Relaxed structures from a DFT study of interstitial Si at the C core of the basal 30° Shockley partial in SiC (P63mc)

They can include metastable forms and reference structures, such as a clean host or a free molecule. Learned potentials proposed many of the starting structures, and made any amorphous part.

The defect in the dipole's cell (C448Si449, charge -2), relaxed in r2SCAN:
897
Lattice="19.1785 -20.1684 -0.681 18.2296 20.1684 0.7312 0 0 12.3107" pbc="T T T"
C 20.72 -0.326 0.032
Si 17.086 0.281 0.088
C 17.257 -17.964 0.19
Si 20.814 -17.333 0.182
C 20.862 -15.443 0.239
C 19.085 -2.861 0.23
C 24.45 -2.8 0.203
Si 20.836 -2.211 0.175
Si 26.22 -2.135 0.205
C 15.537 -15.442 0.295
Si 19.093 -14.815 0.261
C 19.126 -12.922 0.302
C 24.469 -12.906 0.292
Si 15.575 -12.297 0.349
Si 20.909 -12.291 0.292
Si 26.259 -12.282 0.32
C 20.928 -10.403 0.311
Si 17.37 -9.788 0.332
Si 22.709 -9.759 0.319
C 17.377 -7.904 0.329
C 22.715 -7.861 0.322
Si 20.929 -7.252 0.307
C 20.92 -5.366 0.278
Si 19.128 -4.748 0.289
Si 24.487 -4.694 0.291
Si 13.743 0.29 0.347
C 13.795 -12.91 0.39
C 15.591 -10.418 0.362
C 26.273 -10.383 0.354
Si 12.035 -9.773 0.425
Si 28.061 -9.757 0.407
C 12.041 -7.896 0.434
C 28.068 -7.847 0.449
Si 15.598 -7.286 0.364
Si 26.289 -7.204 0.378
C 15.596 -5.417 0.367
C 26.293 -5.295 0.357
Si 13.821 -4.796 0.445
Si 15.538 -2.27 0.394
C 10.253 -10.383 0.467
Si 10.271 -7.258 0.489
C 10.284 -5.382 0.528
Si 29.904 -4.701 0.531
C 13.806 -2.938 0.472
C 15.441 -0.424 0.492
C 31.681 -5.356 0.578
Si 8.523 -4.733 0.578
C 8.549 -2.845 0.641
C 29.949 -2.803 0.6
Si 10.332 -2.22 0.62
C 3.243 -2.837 0.679
Si 5.028 -2.202 0.682
Si 31.76 -2.197 0.685
C 10.39 -0.332 0.722
C 5.086 -0.307 0.753
C 31.88 -0.302 0.836
Si 3.33 0.319 0.771
Si 8.649 0.308 0.764
Si 35.42 0.314 0.837
C 3.399 2.211 0.849
Si 30.142 0.342 0.912
C 8.745 2.2 0.885
C 14.019 2.168 0.902
Si 6.981 2.835 0.879
Si 12.318 2.815 0.942
C 7.03 4.729 0.939
Si 5.258 5.362 0.933
C 30.195 2.241 1.03
Si 33.728 2.839 0.965
C 12.391 4.702 1.036
Si 10.625 5.34 1
C 10.648 7.244 1.041
Si 28.472 2.974 1.146
Si 32.004 5.37 1.083
Si 12.449 7.834 1.104
C 12.454 9.744 1.149
C 28.479 4.83 1.172
Si 16.011 5.256 1.187
Si 26.697 5.426 1.243
C 16.023 7.19 1.175
C 26.699 7.305 1.241
Si 17.798 7.838 1.238
Si 28.478 7.912 1.195
Si 14.241 10.369 1.204
C 14.254 12.277 1.248
Si 12.476 12.915 1.214
C 24.992 2.254 1.313
C 17.827 4.682 1.277
C 23.169 4.753 1.307
Si 21.383 5.362 1.309
C 21.374 7.258 1.278
Si 23.142 7.9 1.275
C 17.807 9.74 1.251
C 23.149 9.783 1.27
Si 19.587 10.384 1.273
Si 24.927 10.417 1.251
C 19.607 12.284 1.297
C 24.943 12.304 1.267
Si 17.83 12.902 1.293
Si 23.171 12.923 1.294
C 17.862 14.796 1.334
C 23.197 14.809 1.334
Si 16.09 15.428 1.327
Si 25.078 0.354 1.441
C 19.676 2.191 1.393
Si 17.85 2.785 1.372
Si 23.209 2.863 1.362
Si 21.43 15.437 1.352
C 16.141 17.326 1.395
Si 17.932 17.958 1.418
C 23.356 -0.301 1.535
C 18.002 19.854 1.497
C 18.088 -0.369 1.629
Si 19.811 0.296 1.555
C 19.915 -17.963 1.71
Si 18.152 -17.336 1.736
C 21.756 -2.833 1.732
Si 23.517 -2.183 1.709
C 18.197 -15.447 1.795
Si 16.431 -14.813 1.834
Si 21.762 -14.81 1.786
C 21.796 -12.913 1.826
Si 18.24 -12.3 1.85
Si 23.582 -12.282 1.834
C 20.048 -7.89 1.849
C 18.263 -5.407 1.844
C 23.599 -5.335 1.834
Si 21.8 -4.725 1.808
C 27.219 -2.719 1.821
Si 18.184 -2.25 1.769
C 16.459 -12.924 1.876
Si 12.914 -12.277 1.942
C 18.26 -10.418 1.865
C 23.601 -10.388 1.859
Si 14.704 -9.788 1.911
Si 20.039 -9.779 1.853
Si 25.385 -9.747 1.89
C 14.71 -7.909 1.912
C 25.392 -7.839 1.906
Si 18.266 -7.281 1.862
Si 23.605 -7.228 1.864
Si 16.48 -4.8 1.897
Si 27.202 -4.652 1.901
C 16.457 -2.94 1.889
C 13.057 -0.408 1.942
C 12.924 -10.403 1.952
Si 9.366 -9.755 2.016
C 9.377 -7.874 2.03
Si 12.933 -7.285 1.967
Si 28.97 -7.223 2.006
C 12.938 -5.421 1.992
C 28.985 -5.317 2.038
Si 12.981 -2.263 2.035
Si 7.608 -7.244 2.073
C 7.628 -5.363 2.113
Si 11.179 -4.755 2.066
Si 5.864 -4.727 2.147
Si 32.59 -4.73 2.144
C 11.197 -2.873 2.128
Si 29.059 -2.16 2.143
C 5.899 -2.836 2.207
C 32.64 -2.831 2.221
Si 2.368 -2.206 2.228
Si 7.684 -2.206 2.198
Si 14.837 0.134 2.246
Si 34.438 -2.209 2.261
C 2.432 -0.311 2.298
C 7.734 -0.314 2.277
Si 0.672 0.315 2.315
Si 5.989 0.319 2.304
Si 11.375 0.278 2.288
C 34.519 -0.313 2.364
Si 32.761 0.324 2.402
Si 27.639 0.553 2.351
C 6.069 2.21 2.398
Si 4.305 2.838 2.402
C 29.277 -0.294 2.457
C 11.47 2.164 2.48
C 32.835 2.213 2.498
Si 9.688 2.805 2.456
C 4.354 4.73 2.46
C 9.722 4.704 2.516
Si 7.947 5.348 2.496
C 7.971 7.254 2.538
Si 31.083 2.859 2.572
C 31.112 4.747 2.626
Si 13.353 5.252 2.606
C 13.345 7.191 2.641
Si 9.766 7.864 2.584
C 9.773 9.768 2.63
Si 15.104 2.427 2.659
C 27.614 2.372 2.708
C 15.122 4.568 2.675
Si 29.357 5.421 2.705
C 29.366 7.297 2.724
Si 15.128 7.817 2.706
C 15.133 9.729 2.742
Si 11.563 10.385 2.686
C 11.57 12.296 2.735
Si 25.843 2.921 2.824
C 25.817 4.795 2.798
Si 18.71 5.323 2.814
Si 24.039 5.399 2.833
C 18.704 7.228 2.784
C 24.035 7.287 2.813
Si 20.475 7.87 2.811
Si 25.808 7.914 2.786
C 20.481 9.762 2.811
C 25.815 9.792 2.782
Si 16.914 10.368 2.787
Si 22.258 10.405 2.812
C 16.933 12.274 2.821
C 22.277 12.298 2.831
Si 15.155 12.9 2.801
Si 20.502 12.912 2.842
C 15.186 14.797 2.846
C 17.036 2.123 2.925
C 22.347 2.225 2.918
Si 20.55 2.828 2.922
C 20.507 4.721 2.852
C 20.532 14.802 2.881
Si 18.762 15.43 2.886
C 18.81 17.327 2.947
C 26.064 -0.245 2.996
C 20.734 -0.327 3.115
Si 22.461 0.33 3.054
Si 17.261 0.233 3.21
C 17.257 -17.964 3.266
Si 20.814 -17.334 3.259
C 20.862 -15.443 3.316
Si 19.093 -14.815 3.339
C 19.097 -2.87 3.314
C 24.466 -2.787 3.279
Si 20.843 -2.212 3.256
Si 26.248 -2.115 3.288
C 15.538 -15.442 3.371
C 19.126 -12.923 3.381
C 24.471 -12.908 3.37
Si 15.575 -12.299 3.427
Si 20.909 -12.293 3.37
Si 26.262 -12.286 3.396
C 15.591 -10.42 3.441
C 20.929 -10.407 3.389
C 26.274 -10.385 3.431
Si 17.372 -9.793 3.411
Si 22.71 -9.761 3.397
C 17.381 -7.911 3.408
C 22.717 -7.864 3.4
Si 15.599 -7.297 3.447
Si 20.932 -7.256 3.386
C 20.925 -5.37 3.358
C 26.295 -5.295 3.433
Si 19.134 -4.759 3.369
Si 24.493 -4.688 3.368
C 13.795 -12.911 3.467
C 10.252 -10.382 3.544
Si 12.035 -9.773 3.503
Si 28.062 -9.758 3.484
C 12.042 -7.896 3.514
C 28.068 -7.848 3.526
Si 26.29 -7.205 3.454
C 15.602 -5.435 3.455
Si 13.824 -4.8 3.524
Si 15.599 -2.393 3.485
Si 10.271 -7.26 3.565
C 10.284 -5.387 3.601
Si 29.903 -4.702 3.613
C 13.824 -2.946 3.558
C 15.66 -0.598 3.579
C 31.68 -5.357 3.656
Si 8.525 -4.733 3.654
C 8.551 -2.847 3.715
C 29.944 -2.805 3.69
Si 10.338 -2.22 3.693
C 3.243 -2.837 3.756
Si 5.029 -2.203 3.758
Si 31.755 -2.192 3.769
C 5.087 -0.308 3.83
C 10.387 -0.336 3.774
Si 3.331 0.318 3.849
Si 8.657 0.304 3.823
C 31.861 -0.298 3.933
Si 35.422 0.314 3.913
C 3.399 2.209 3.926
Si 30.102 0.35 4.008
C 8.755 2.195 3.962
Si 6.989 2.831 3.954
Si 33.728 2.84 4.041
C 7.034 4.725 4.017
Si 5.262 5.36 4.01
C 30.197 2.239 4.114
Si 12.458 2.711 4.095
C 12.446 4.639 4.125
Si 10.659 5.303 4.075
C 10.664 7.221 4.119
Si 28.466 2.93 4.233
Si 16.02 5.256 4.227
Si 32.005 5.37 4.16
C 16.025 7.19 4.249
Si 12.456 7.83 4.174
C 12.455 9.741 4.224
C 14.267 2.085 4.334
C 28.475 4.805 4.253
Si 26.699 5.421 4.322
C 26.699 7.301 4.319
Si 17.8 7.837 4.312
Si 28.477 7.914 4.272
C 17.808 9.74 4.328
C 23.149 9.783 4.347
Si 14.242 10.367 4.278
Si 24.928 10.417 4.328
C 14.254 12.276 4.324
C 24.943 12.304 4.344
Si 12.476 12.914 4.291
C 24.993 2.264 4.388
Si 17.89 2.8 4.437
Si 23.211 2.864 4.437
C 17.836 4.692 4.354
C 23.169 4.754 4.384
Si 21.383 5.362 4.384
C 21.373 7.259 4.354
Si 23.142 7.899 4.351
Si 19.588 10.384 4.35
C 19.607 12.284 4.375
Si 17.83 12.901 4.369
Si 23.171 12.923 4.371
C 17.862 14.795 4.411
C 23.198 14.809 4.411
Si 16.091 15.428 4.404
Si 21.43 15.437 4.429
Si 25.121 0.372 4.505
C 19.705 2.194 4.485
C 16.142 17.325 4.472
Si 17.933 17.958 4.494
C 23.381 -0.29 4.601
C 18.003 19.854 4.572
C 18.17 -0.374 4.748
Si 19.864 0.301 4.653
C 19.913 -17.963 4.787
Si 18.151 -17.336 4.814
C 21.764 -2.83 4.811
Si 23.525 -2.174 4.784
Si 14.502 0.188 4.827
C 18.196 -15.447 4.873
Si 16.43 -14.814 4.912
Si 21.762 -14.81 4.863
C 21.797 -12.914 4.904
Si 18.24 -12.301 4.928
Si 23.583 -12.283 4.911
C 18.26 -10.419 4.944
C 23.601 -10.388 4.937
Si 20.041 -9.781 4.931
C 20.051 -7.894 4.928
Si 18.27 -7.287 4.941
Si 23.606 -7.228 4.94
C 18.273 -5.417 4.927
C 23.602 -5.335 4.909
Si 21.805 -4.724 4.886
C 27.209 -2.728 4.902
Si 18.209 -2.259 4.862
C 16.459 -12.924 4.955
Si 12.914 -12.278 5.019
C 12.924 -10.405 5.03
Si 14.703 -9.789 4.99
Si 25.385 -9.747 4.966
C 14.709 -7.913 4.994
C 25.393 -7.838 4.984
Si 12.933 -7.281 5.048
Si 16.491 -4.823 4.991
Si 27.199 -4.655 4.979
C 16.49 -2.978 4.995
Si 9.366 -9.755 5.095
C 9.377 -7.873 5.109
Si 28.969 -7.224 5.083
C 12.937 -5.415 5.076
C 28.983 -5.32 5.116
Si 11.169 -4.765 5.142
Si 12.938 -2.272 5.12
C 12.924 -0.498 5.145
Si 7.608 -7.244 5.151
C 7.629 -5.363 5.19
Si 5.865 -4.727 5.224
Si 32.592 -4.731 5.22
C 11.169 -2.902 5.205
Si 29.03 -2.148 5.222
C 5.9 -2.836 5.284
C 32.645 -2.834 5.296
Si 2.368 -2.206 5.305
Si 7.686 -2.208 5.272
Si 34.441 -2.209 5.338
C 7.742 -0.316 5.348
Si 11.346 0.248 5.335
C 2.43 -0.311 5.375
C 34.528 -0.313 5.439
Si 0.67 0.314 5.393
Si 5.993 0.317 5.378
C 29.164 -0.263 5.518
Si 32.774 0.325 5.471
C 6.069 2.208 5.471
Si 4.305 2.837 5.477
Si 9.696 2.797 5.527
C 4.354 4.729 5.536
C 11.469 2.141 5.566
C 32.839 2.215 5.576
Si 31.087 2.861 5.646
C 9.73 4.698 5.592
Si 7.952 5.346 5.57
C 7.975 7.252 5.614
C 31.114 4.748 5.703
Si 13.351 5.28 5.686
C 13.347 7.202 5.72
Si 9.771 7.858 5.657
C 9.775 9.765 5.704
C 27.585 2.376 5.782
Si 15.183 2.778 5.821
C 15.153 4.675 5.787
Si 29.359 5.423 5.774
C 29.366 7.299 5.799
Si 15.133 7.824 5.78
C 15.134 9.733 5.819
Si 11.564 10.385 5.76
C 11.57 12.296 5.811
Si 25.828 2.932 5.9
C 20.51 4.727 5.933
C 25.811 4.802 5.878
Si 18.713 5.335 5.892
Si 24.036 5.403 5.911
C 18.706 7.236 5.864
C 24.033 7.289 5.89
Si 20.477 7.873 5.888
Si 25.808 7.915 5.863
C 20.482 9.764 5.889
C 25.815 9.792 5.86
Si 16.917 10.37 5.863
Si 22.26 10.406 5.89
C 16.934 12.275 5.898
C 22.277 12.299 5.908
Si 15.156 12.9 5.877
Si 20.502 12.913 5.919
C 15.187 14.796 5.923
C 17.012 2.171 5.983
C 22.358 2.228 6.002
Si 20.563 2.836 6.007
C 20.532 14.803 5.958
Si 18.762 15.43 5.963
C 18.809 17.327 6.025
C 25.957 -0.283 6.056
Si 22.483 0.334 6.135
Si 27.594 0.558 6.147
C 20.758 -0.323 6.21
Si 17.208 0.275 6.216
C 17.257 -17.964 6.345
Si 20.813 -17.333 6.336
Si 20.855 -2.209 6.34
C 15.524 -0.42 6.298
C 20.861 -15.443 6.393
Si 19.093 -14.815 6.416
C 24.471 -12.907 6.447
Si 20.909 -12.292 6.449
C 20.927 -5.369 6.437
Si 24.487 -4.694 6.447
C 19.11 -2.866 6.403
C 24.451 -2.799 6.361
Si 26.221 -2.134 6.361
C 15.537 -15.442 6.45
C 13.794 -12.911 6.545
C 19.126 -12.922 6.459
Si 15.575 -12.298 6.505
Si 26.261 -12.284 6.471
C 15.591 -10.42 6.52
C 20.929 -10.405 6.468
C 26.274 -10.384 6.507
Si 17.371 -9.791 6.489
Si 22.71 -9.76 6.474
C 17.378 -7.908 6.487
C 22.718 -7.863 6.478
Si 15.595 -7.295 6.528
Si 20.933 -7.254 6.463
Si 26.29 -7.204 6.533
C 15.594 -5.433 6.535
C 26.294 -5.294 6.513
Si 19.138 -4.754 6.451
Si 15.565 -2.288 6.484
C 10.253 -10.383 6.623
Si 12.035 -9.773 6.581
Si 28.062 -9.758 6.559
C 12.041 -7.896 6.592
C 28.068 -7.848 6.603
Si 10.27 -7.26 6.646
Si 13.824 -4.782 6.608
C 13.816 -2.917 6.649
C 10.282 -5.387 6.686
C 31.681 -5.356 6.733
Si 8.522 -4.735 6.732
Si 29.904 -4.7 6.686
C 3.242 -2.837 6.833
C 8.544 -2.848 6.796
C 29.948 -2.802 6.755
Si 5.027 -2.203 6.834
Si 10.328 -2.224 6.76
Si 31.76 -2.196 6.84
C 5.084 -0.308 6.903
C 10.373 -0.339 6.853
Si 3.329 0.319 6.924
Si 8.644 0.304 6.902
C 31.881 -0.301 6.992
Si 35.42 0.314 6.993
C 3.397 2.21 7.001
C 8.745 2.196 7.032
Si 6.981 2.833 7.027
Si 30.143 0.342 7.068
Si 12.427 2.731 7.146
Si 33.728 2.839 7.12
C 7.032 4.727 7.091
Si 5.26 5.361 7.086
C 30.195 2.241 7.185
C 12.438 4.655 7.198
Si 10.65 5.313 7.151
Si 32.004 5.37 7.238
C 10.662 7.227 7.198
C 14.275 2.144 7.331
Si 28.472 2.974 7.302
C 28.479 4.83 7.327
Si 16.041 5.319 7.335
C 16.032 7.223 7.335
Si 12.453 7.841 7.252
C 12.455 9.747 7.301
C 17.837 4.706 7.435
Si 26.697 5.426 7.399
C 21.373 7.261 7.434
C 26.698 7.305 7.397
Si 17.809 7.853 7.393
Si 23.143 7.901 7.43
Si 28.477 7.912 7.35
C 17.811 9.749 7.407
C 23.149 9.784 7.425
Si 14.242 10.371 7.355
Si 19.591 10.389 7.428
Si 24.928 10.417 7.406
C 14.255 12.278 7.401
C 24.943 12.304 7.421
Si 12.476 12.915 7.368
Si 17.831 12.903 7.447
Si 23.171 12.924 7.449
C 24.994 2.255 7.473
Si 17.879 2.812 7.519
Si 23.212 2.865 7.523
C 23.17 4.755 7.465
Si 21.384 5.366 7.465
C 19.608 12.287 7.453
C 17.862 14.797 7.489
C 23.197 14.809 7.488
Si 16.09 15.428 7.481
Si 21.43 15.437 7.506
Si 14.491 0.258 7.6
Si 25.083 0.355 7.605
C 19.688 2.203 7.559
C 16.141 17.326 7.55
Si 17.932 17.958 7.573
C 23.363 -0.298 7.705
Si 19.823 0.307 7.719
C 18.002 19.854 7.652
C 18.095 -0.34 7.792
C 19.915 -17.963 7.865
Si 18.152 -17.336 7.891
Si 21.76 -14.809 7.94
C 21.762 -2.83 7.898
Si 18.187 -2.228 7.924
Si 23.522 -2.181 7.871
C 18.197 -15.447 7.951
Si 16.431 -14.813 7.989
C 16.459 -12.924 8.032
C 21.796 -12.913 7.982
Si 18.24 -12.3 8.006
Si 23.582 -12.281 7.988
C 18.259 -10.417 8.023
C 23.601 -10.387 8.015
Si 20.038 -9.776 8.008
Si 25.385 -9.746 8.043
C 20.045 -7.886 8.005
Si 18.262 -7.273 8.017
Si 23.605 -7.227 8.02
C 18.257 -5.394 8.002
C 23.601 -5.334 7.991
Si 16.475 -4.773 8.047
Si 21.803 -4.723 7.967
C 16.452 -2.897 8.025
C 27.219 -2.718 7.977
Si 12.914 -12.277 8.097
C 12.924 -10.404 8.108
Si 14.703 -9.787 8.069
C 14.706 -7.909 8.074
C 25.393 -7.838 8.061
Si 12.931 -7.279 8.124
Si 27.202 -4.651 8.057
Si 9.365 -9.755 8.172
C 9.375 -7.875 8.187
Si 7.606 -7.244 8.228
Si 28.969 -7.221 8.16
C 12.934 -5.41 8.152
C 28.985 -5.316 8.193
Si 11.175 -4.753 8.217
Si 12.954 -2.24 8.213
C 7.626 -5.364 8.268
Si 5.862 -4.728 8.302
Si 32.59 -4.73 8.299
C 11.183 -2.868 8.28
Si 7.676 -2.207 8.348
Si 29.06 -2.16 8.298
C 5.894 -2.837 8.361
C 32.64 -2.831 8.376
Si 2.369 -2.206 8.383
Si 34.438 -2.209 8.417
C 12.969 -0.361 8.392
C 7.723 -0.314 8.423
Si 11.27 0.29 8.396
C 2.433 -0.31 8.453
C 34.52 -0.313 8.52
Si 0.672 0.315 8.47
Si 5.979 0.32 8.454
Si 27.641 0.554 8.508
C 6.06 2.211 8.545
C 29.279 -0.294 8.613
Si 32.761 0.324 8.558
C 11.43 2.173 8.622
Si 4.299 2.84 8.553
Si 9.661 2.819 8.593
C 4.352 4.732 8.612
Si 7.94 5.355 8.645
C 32.835 2.213 8.654
Si 31.083 2.859 8.727
C 9.715 4.713 8.667
C 7.97 7.259 8.691
Si 9.765 7.867 8.733
C 31.112 4.747 8.782
Si 13.337 5.303 8.763
C 13.344 7.216 8.797
C 9.773 9.77 8.781
Si 11.562 10.389 8.838
C 27.616 2.373 8.865
Si 15.149 2.8 8.87
C 15.14 4.695 8.856
Si 29.358 5.421 8.861
C 18.706 7.239 8.944
C 29.366 7.297 8.88
Si 15.131 7.841 8.865
Si 25.808 7.915 8.941
C 15.133 9.742 8.899
C 25.814 9.792 8.938
Si 16.918 10.376 8.943
C 11.571 12.299 8.889
Si 25.844 2.922 8.982
C 20.508 4.728 9.013
C 25.817 4.796 8.954
Si 18.716 5.338 8.977
Si 24.04 5.4 8.99
C 24.035 7.288 8.969
Si 20.479 7.875 8.968
C 20.483 9.766 8.967
Si 22.26 10.408 8.968
C 16.934 12.278 8.976
C 22.278 12.3 8.986
Si 15.155 12.902 8.956
Si 20.503 12.914 8.997
C 15.186 14.798 9.001
C 20.533 14.804 9.036
Si 18.763 15.431 9.042
C 16.976 2.192 9.061
C 22.343 2.228 9.079
Si 20.549 2.837 9.087
C 18.81 17.327 9.103
C 26.068 -0.244 9.156
Si 22.449 0.333 9.219
C 15.454 -0.381 9.282
C 20.712 -0.319 9.284
Si 17.138 0.297 9.291
C 17.257 -17.964 9.422
Si 20.813 -17.333 9.415
C 24.469 -2.786 9.438
Si 20.835 -2.206 9.416
Si 26.25 -2.115 9.445
C 15.538 -15.442 9.527
C 20.861 -15.443 9.472
Si 19.093 -14.814 9.494
C 19.126 -12.922 9.536
C 24.468 -12.904 9.525
Si 20.908 -12.29 9.526
Si 26.258 -12.28 9.55
C 20.928 -10.402 9.545
Si 20.927 -7.25 9.541
C 20.917 -5.363 9.514
Si 19.126 -4.741 9.526
Si 24.494 -4.687 9.525
C 19.083 -2.85 9.474
Si 15.541 -2.237 9.544
C 13.796 -12.91 9.623
Si 15.576 -12.297 9.582
C 15.591 -10.419 9.597
C 26.273 -10.381 9.585
Si 17.369 -9.786 9.566
Si 22.708 -9.758 9.552
Si 28.061 -9.755 9.637
C 17.375 -7.9 9.563
C 22.714 -7.861 9.556
Si 15.597 -7.279 9.601
Si 26.29 -7.204 9.609
C 15.595 -5.405 9.603
C 26.296 -5.294 9.589
C 10.252 -10.382 9.7
Si 12.034 -9.772 9.658
C 12.039 -7.895 9.668
C 28.069 -7.845 9.68
Si 10.269 -7.257 9.72
Si 13.821 -4.781 9.678
C 13.808 -2.914 9.716
C 10.28 -5.381 9.757
C 31.68 -5.356 9.812
Si 8.518 -4.735 9.809
Si 29.903 -4.702 9.769
C 29.945 -2.805 9.845
Si 10.313 -2.223 9.838
C 3.242 -2.836 9.913
C 8.539 -2.848 9.871
Si 5.028 -2.202 9.914
Si 31.755 -2.192 9.925
C 10.337 -0.334 9.914
C 5.087 -0.307 9.986
Si 3.33 0.319 10.005
Si 8.613 0.312 9.973
Si 13.893 0.272 9.951
C 31.861 -0.298 10.089
Si 35.422 0.314 10.069
C 3.398 2.211 10.081
C 8.723 2.204 10.1
Si 6.967 2.839 10.101
Si 30.103 0.35 10.163
Si 12.349 2.796 10.204
Si 33.729 2.839 10.197
C 7.025 4.733 10.168
Si 10.625 5.336 10.229
Si 5.255 5.365 10.163
C 14.136 2.143 10.278
C 30.198 2.239 10.27
C 12.404 4.692 10.269
Si 32.005 5.37 10.315
C 10.652 7.242 10.276
Si 12.448 7.846 10.333
Si 28.467 2.931 10.389
C 28.475 4.806 10.409
Si 16.032 5.321 10.414
C 16.029 7.225 10.411
Si 28.477 7.914 10.428
C 12.453 9.751 10.38
Si 14.241 10.373 10.437
Si 12.476 12.915 10.447
C 24.991 2.264 10.544
C 17.828 4.704 10.513
C 23.169 4.755 10.541
Si 21.384 5.365 10.544
Si 26.7 5.421 10.477
C 21.374 7.261 10.512
C 26.7 7.302 10.474
Si 17.807 7.853 10.473
Si 23.143 7.901 10.508
C 17.811 9.749 10.485
C 23.149 9.784 10.503
Si 19.591 10.389 10.507
Si 24.928 10.418 10.484
C 14.254 12.279 10.481
C 19.608 12.287 10.53
C 24.943 12.305 10.5
Si 17.831 12.903 10.526
Si 23.171 12.924 10.528
C 19.667 2.203 10.638
Si 17.851 2.808 10.605
Si 23.21 2.865 10.595
C 17.863 14.797 10.567
C 23.197 14.809 10.567
Si 16.091 15.428 10.559
Si 21.429 15.438 10.585
C 16.142 17.326 10.627
Si 25.117 0.372 10.66
Si 17.933 17.958 10.65
C 18.004 19.854 10.728
C 23.375 -0.291 10.756
Si 19.782 0.307 10.799
C 19.914 -17.963 10.943
Si 23.521 -2.175 10.939
C 18.034 -0.337 10.873
Si 18.152 -17.336 10.969
C 18.196 -15.447 11.028
Si 21.761 -14.809 11.019
Si 21.801 -4.721 11.041
C 21.759 -2.828 10.965
Si 18.166 -2.22 11.003
Si 16.431 -14.813 11.067
C 16.459 -12.924 11.11
C 21.796 -12.912 11.059
Si 18.24 -12.299 11.083
Si 23.582 -12.281 11.067
C 18.258 -10.416 11.098
C 23.6 -10.386 11.092
Si 14.704 -9.785 11.144
Si 20.036 -9.774 11.086
Si 25.385 -9.745 11.122
C 14.708 -7.905 11.145
C 20.041 -7.882 11.082
C 25.393 -7.837 11.139
Si 18.257 -7.266 11.094
Si 23.604 -7.227 11.096
C 18.246 -5.383 11.077
C 23.599 -5.334 11.064
Si 16.462 -4.75 11.127
Si 27.2 -4.655 11.135
C 16.419 -2.852 11.11
C 27.21 -2.729 11.058
Si 12.915 -12.276 11.174
C 12.925 -10.402 11.185
Si 12.93 -7.28 11.199
Si 28.969 -7.224 11.239
C 12.932 -5.412 11.223
Si 9.366 -9.754 11.25
C 9.377 -7.872 11.264
Si 7.607 -7.243 11.307
C 7.628 -5.363 11.347
C 28.983 -5.32 11.272
Si 11.167 -4.76 11.295
Si 12.939 -2.292 11.276
C 12.881 -0.416 11.278
Si 5.863 -4.727 11.381
Si 32.592 -4.731 11.376
C 11.169 -2.88 11.354
C 5.899 -2.835 11.441
Si 7.683 -2.206 11.432
Si 29.031 -2.148 11.377
C 32.645 -2.834 11.452
Si 2.368 -2.206 11.461
Si 34.441 -2.209 11.493
C 2.431 -0.31 11.531
C 7.738 -0.312 11.514
Si 0.67 0.315 11.549
Si 5.988 0.32 11.54
Si 11.198 0.289 11.466
C 34.528 -0.313 11.594
Si 32.774 0.325 11.627
C 6.066 2.212 11.629
Si 4.303 2.839 11.634
C 29.165 -0.263 11.673
C 11.382 2.173 11.676
C 32.84 2.215 11.731
Si 9.634 2.823 11.667
C 4.353 4.732 11.692
C 9.704 4.719 11.745
Si 7.934 5.359 11.725
Si 31.088 2.861 11.801
Si 13.324 5.298 11.841
C 7.966 7.261 11.769
Si 9.76 7.874 11.814
C 27.585 2.376 11.937
Si 15.077 2.763 11.873
C 15.12 4.667 11.901
C 31.114 4.748 11.858
Si 29.359 5.424 11.93
C 13.34 7.214 11.872
Si 15.129 7.831 11.946
C 9.771 9.775 11.86
Si 11.562 10.388 11.919
C 25.811 4.802 12.033
C 18.705 7.233 12.021
C 24.034 7.289 12.046
C 29.367 7.299 11.954
Si 20.477 7.872 12.046
Si 25.808 7.915 12.018
C 15.133 9.736 11.978
C 20.481 9.764 12.045
C 25.815 9.793 12.015
Si 16.916 10.372 12.022
Si 22.259 10.406 12.046
C 11.571 12.298 11.968
Si 15.156 12.901 12.034
C 16.926 2.17 12.135
Si 25.828 2.932 12.055
C 20.507 4.724 12.088
Si 18.71 5.33 12.056
Si 24.037 5.403 12.067
C 16.933 12.276 12.054
C 22.277 12.299 12.064
Si 20.502 12.913 12.076
C 15.187 14.797 12.079
C 20.532 14.803 12.115
Si 18.762 15.431 12.12
C 25.957 -0.284 12.208
C 22.346 2.226 12.152
Si 20.548 2.832 12.161
C 18.81 17.327 12.181
Si 22.458 0.331 12.279
Si 27.594 0.557 12.3
